Relaxed structures from a DFT study of BC adsorbed on Si-terminated Mo3Si(110)

They can include metastable forms and reference structures, such as a clean host or a free molecule. Learned potentials proposed many of the starting structures, and made any amorphous part.

A slab (BCMo48Si24), relaxed in rev-vdW-DF2 with the first 32 atoms held:
74
Lattice="11.9807 0 0 -3.9936 11.2955 0 0 0 20" pbc="T T F"
Si 5.99 0 6
Si 9.984 1.412 6
Si 1.997 2.824 6
Si 5.99 4.236 6
Si -1.997 5.648 6
Si 1.997 7.06 6
Si 5.99 8.472 6
Si -1.997 9.884 6
Mo 0.499 0.706 6.865
Mo 3.494 0.706 6.865
Mo -0.499 3.53 6.865
Mo 8.486 3.53 6.865
Mo 4.493 6.354 6.865
Mo 7.488 6.354 6.865
Mo 0.499 9.178 6.865
Mo 3.494 9.178 6.865
Mo 7.987 0.706 7.729
Mo 5.99 2.118 7.729
Mo 3.994 3.53 7.729
Mo 1.997 4.942 7.729
Mo 0 6.354 7.729
Mo -1.997 7.766 7.729
Mo 7.987 9.178 7.729
Mo 5.99 10.589 7.729
Mo 1.498 2.118 8.594
Mo 10.483 2.118 8.594
Mo 6.489 4.942 8.594
Mo 9.485 4.942 8.594
Mo 2.496 7.766 8.594
Mo 5.491 7.766 8.594
Mo -1.498 10.589 8.594
Mo 1.498 10.589 8.594
Si 0.002 0.012 9.436
Si 3.997 1.413 9.445
Si 7.991 2.831 9.425
Si -0.011 4.226 9.432
Si 4.003 5.658 9.433
Si 0.007 8.479 9.439
Si 3.989 9.872 9.437
Si 7.973 7.044 9.467
Mo 9.426 0.622 10.303
Mo 6.548 0.774 10.309
Mo 2.551 3.618 10.316
Mo 1.435 6.267 10.317
Mo -1.451 6.44 10.323
Mo -2.546 9.114 10.29
Mo 5.446 3.467 10.367
Mo 6.548 9.25 10.353
Mo 5.955 6.394 11.149
Mo 3.96 7.763 11.127
Mo 2.002 0.713 11.154
Mo 0.01 2.129 11.152
Mo 9.981 3.509 11.154
Mo 7.99 4.913 11.152
Mo 1.981 9.178 11.156
Mo -0.006 10.593 11.162
Mo 4.436 2.024 12.098
Mo 7.526 2.15 12.066
Mo 0.462 4.872 12.109
Mo 3.526 4.991 12.096
Mo 8.443 7.636 12.121
Mo -0.464 7.83 12.107
Mo 4.422 10.547 12.12
Mo 7.548 10.697 12.073
Si 6.022 0.052 12.698
Si 9.931 1.348 12.678
Si 2.047 2.888 12.692
Si -1.92 5.676 12.68
Si 1.956 6.994 12.689
Si -2.071 9.802 12.688
Si 5.948 4.133 12.824
Si 5.954 8.717 12.834
B 7.054 5.772 13.134
C 6.691 7.159 13.272

A slab (BCMo48Si24), relaxed in rev-vdW-DF2 with the first 32 atoms held:
74
Lattice="11.9807 0 0 -3.9936 11.2955 0 0 0 20" pbc="T T F"
Si 5.99 0 6
Si 9.984 1.412 6
Si 1.997 2.824 6
Si 5.99 4.236 6
Si -1.997 5.648 6
Si 1.997 7.06 6
Si 5.99 8.472 6
Si -1.997 9.884 6
Mo 0.499 0.706 6.865
Mo 3.494 0.706 6.865
Mo -0.499 3.53 6.865
Mo 8.486 3.53 6.865
Mo 4.493 6.354 6.865
Mo 7.488 6.354 6.865
Mo 0.499 9.178 6.865
Mo 3.494 9.178 6.865
Mo 7.987 0.706 7.729
Mo 5.99 2.118 7.729
Mo 3.994 3.53 7.729
Mo 1.997 4.942 7.729
Mo 0 6.354 7.729
Mo -1.997 7.766 7.729
Mo 7.987 9.178 7.729
Mo 5.99 10.589 7.729
Mo 1.498 2.118 8.594
Mo 10.483 2.118 8.594
Mo 6.489 4.942 8.594
Mo 9.485 4.942 8.594
Mo 2.496 7.766 8.594
Mo 5.491 7.766 8.594
Mo -1.498 10.589 8.594
Mo 1.498 10.589 8.594
Si 0.006 0.006 9.436
Si 3.992 1.401 9.427
Si 7.996 2.829 9.44
Si -0.006 4.226 9.434
Si 3.997 5.659 9.432
Si 7.982 7.053 9.436
Si 0 8.48 9.442
Si 3.978 9.874 9.451
Mo 9.424 0.613 10.31
Mo 6.556 0.777 10.341
Mo 5.429 3.455 10.31
Mo 2.559 3.601 10.304
Mo 1.433 6.277 10.345
Mo -1.429 6.437 10.31
Mo -2.535 9.082 10.327
Mo 6.536 9.275 10.328
Mo 4.023 7.752 11.124
Mo 1.978 9.156 11.095
Mo -0.018 10.617 11.129
Mo 1.985 0.717 11.158
Mo -0.014 2.108 11.16
Mo 9.988 3.532 11.164
Mo 8.008 4.953 11.165
Mo 6.007 6.351 11.16
Mo 4.441 2.072 12.1
Mo 7.554 2.214 12.07
Mo 0.442 4.843 12.084
Mo 3.563 4.975 12.103
Mo 8.461 7.708 12.114
Mo 7.522 10.65 12.111
Mo -0.363 7.939 12.175
Mo 4.347 10.438 12.178
Si 9.917 1.318 12.684
Si 2.038 2.881 12.681
Si 5.966 4.177 12.688
Si -1.916 5.749 12.694
Si 6.025 8.526 12.704
Si -2.031 9.844 12.697
Si 6.023 0.197 12.777
Si 2.009 6.811 12.801
C 1.453 8.531 13.227
B 2.521 9.558 13.279

A slab (BCMo48Si24), relaxed in rev-vdW-DF2 with the first 32 atoms held:
74
Lattice="11.9807 0 0 -3.9936 11.2955 0 0 0 20" pbc="T T F"
Si 5.99 0 6
Si 9.984 1.412 6
Si 1.997 2.824 6
Si 5.99 4.236 6
Si -1.997 5.648 6
Si 1.997 7.06 6
Si 5.99 8.472 6
Si -1.997 9.884 6
Mo 0.499 0.706 6.865
Mo 3.494 0.706 6.865
Mo -0.499 3.53 6.865
Mo 8.486 3.53 6.865
Mo 4.493 6.354 6.865
Mo 7.488 6.354 6.865
Mo 0.499 9.178 6.865
Mo 3.494 9.178 6.865
Mo 7.987 0.706 7.729
Mo 5.99 2.118 7.729
Mo 3.994 3.53 7.729
Mo 1.997 4.942 7.729
Mo 0 6.354 7.729
Mo -1.997 7.766 7.729
Mo 7.987 9.178 7.729
Mo 5.99 10.589 7.729
Mo 1.498 2.118 8.594
Mo 10.483 2.118 8.594
Mo 6.489 4.942 8.594
Mo 9.485 4.942 8.594
Mo 2.496 7.766 8.594
Mo 5.491 7.766 8.594
Mo -1.498 10.589 8.594
Mo 1.498 10.589 8.594
Si 0.007 0.017 9.438
Si 3.985 1.396 9.437
Si 7.99 2.823 9.443
Si -0.005 4.229 9.427
Si 4.002 5.665 9.441
Si 7.979 7.043 9.442
Si 0.004 8.48 9.427
Si 3.996 9.888 9.44
Mo 6.535 0.779 10.338
Mo 5.437 3.456 10.309
Mo 2.55 3.619 10.318
Mo 1.434 6.272 10.32
Mo -1.438 6.439 10.322
Mo -2.552 9.092 10.321
Mo 6.549 9.251 10.308
Mo 9.442 0.636 10.354
Mo 9.993 3.552 11.132
Mo 1.982 9.164 11.141
Mo 1.995 0.706 11.155
Mo 0.023 2.145 11.161
Mo 7.983 4.939 11.171
Mo 5.987 6.353 11.162
Mo 3.993 7.771 11.167
Mo -0.023 10.566 11.171
Mo 4.412 2.069 12.063
Mo 7.56 2.165 12.13
Mo 0.452 4.886 12.112
Mo 3.541 5.007 12.11
Mo 8.432 7.699 12.111
Mo -0.457 7.824 12.113
Mo 4.393 10.518 12.116
Mo 7.556 10.64 12.07
Si 5.882 0.014 12.742
Si 10.112 1.452 12.745
Si 2.042 2.905 12.695
Si 5.949 4.154 12.695
Si -1.958 5.714 12.691
Si 1.953 6.996 12.689
Si 6.025 8.552 12.69
Si -2.056 9.804 12.696
C 7.313 0.477 13.723
B 8.664 0.871 13.849
